Relaxed surfaces of YWC2 (Pnma)

Miller indices refer to the conventional cell with roughly a = 5.7 Å, b = 3.3 Å, c = 10.9 Å. A slab's termination, or an adsorbate's site, needn't be the most stable one. Unless it was free, the lattice is the bulk crystal's, which may come from another functional.

A (101) slab (16 C, 8 W and 8 Y atoms), relaxed in r2SCAN:
32
Lattice="3.3789 0 0 0 12.2 0 0 0 24.8965" pbc="T T F"
Y 2.534 2.071 7.872
Y 0.845 8.899 8.291
C 2.534 10.845 8.512
C 2.534 7.415 8.765
C 2.534 4.043 8.99
W 0.845 11.739 9.189
C 0.845 1.518 9.321
W 2.534 5.838 9.982
C 2.534 8.125 10.024
W 0.845 3.566 10.079
W 2.534 10.051 10.926
C 0.845 5.486 11.082
C 0.845 11.374 11.152
Y 2.534 1.152 11.379
C 0.845 2.804 12.055
Y 0.845 7.644 12.088
Y 2.534 4.556 12.808
C 2.534 9.396 12.841
Y 0.845 11.048 13.518
C 2.534 0.826 13.744
C 2.534 6.714 13.814
W 0.845 2.149 13.971
W 2.534 8.634 14.818
C 0.845 4.075 14.872
W 0.845 6.362 14.915
C 2.534 10.682 15.576
W 2.534 0.461 15.707
C 0.845 8.157 15.906
C 0.845 4.785 16.131
C 0.845 1.355 16.385
Y 2.534 3.301 16.605
Y 0.845 10.129 17.024

A (101) slab with H added as an adsorbate (32 C, 1 H, 16 W and 16 Y atoms), relaxed in r2SCAN with the first 32 atoms held:
65
Lattice="6.7578 0 0 0 12.2 0 0 0 24.8965" pbc="T T F"
Y 2.534 2.071 6.622
Y 5.913 2.071 6.622
Y 0.845 8.899 7.041
Y 4.224 8.899 7.041
C 2.534 10.845 7.262
C 5.913 10.845 7.262
C 2.534 7.415 7.515
C 5.913 7.415 7.515
C 2.534 4.043 7.74
C 5.913 4.043 7.74
W 0.845 11.739 7.939
W 4.224 11.739 7.939
C 0.845 1.518 8.071
C 4.224 1.518 8.071
W 2.534 5.838 8.732
W 5.913 5.838 8.732
W 0.845 3.566 8.829
W 4.224 3.566 8.829
C 2.534 8.125 8.774
C 5.913 8.125 8.774
W 2.534 10.051 9.676
W 5.913 10.051 9.676
C 0.845 5.486 9.832
C 4.224 5.486 9.832
C 0.845 11.374 9.902
C 4.224 11.374 9.902
Y 2.534 1.152 10.129
Y 5.913 1.152 10.129
C 0.845 2.804 10.805
C 4.224 2.804 10.805
Y 0.845 7.644 10.838
Y 4.224 7.644 10.838
Y 2.534 4.561 11.557
Y 5.913 4.558 11.558
C 2.534 9.399 11.602
C 5.913 9.392 11.585
Y 0.843 11.047 12.27
Y 4.225 11.047 12.27
C 2.534 0.823 12.5
C 5.913 0.835 12.491
C 2.534 6.719 12.569
C 5.913 6.712 12.568
W 0.851 2.155 12.717
W 4.218 2.155 12.717
C 0.845 4.074 13.624
C 4.223 4.074 13.624
W 2.534 8.644 13.583
W 5.913 8.635 13.562
W 0.847 6.365 13.666
W 4.221 6.365 13.666
C 5.913 10.688 14.286
W 5.913 0.459 14.445
C 2.534 10.688 14.354
W 2.534 0.445 14.465
C 0.84 8.161 14.655
C 4.229 8.161 14.655
C 0.846 4.785 14.882
C 4.222 4.785 14.882
C 0.842 1.338 15.141
C 4.227 1.338 15.141
Y 5.913 3.297 15.35
Y 2.534 3.296 15.35
Y 0.772 10.124 15.815
Y 4.296 10.124 15.815
H 5.913 10.137 17.364
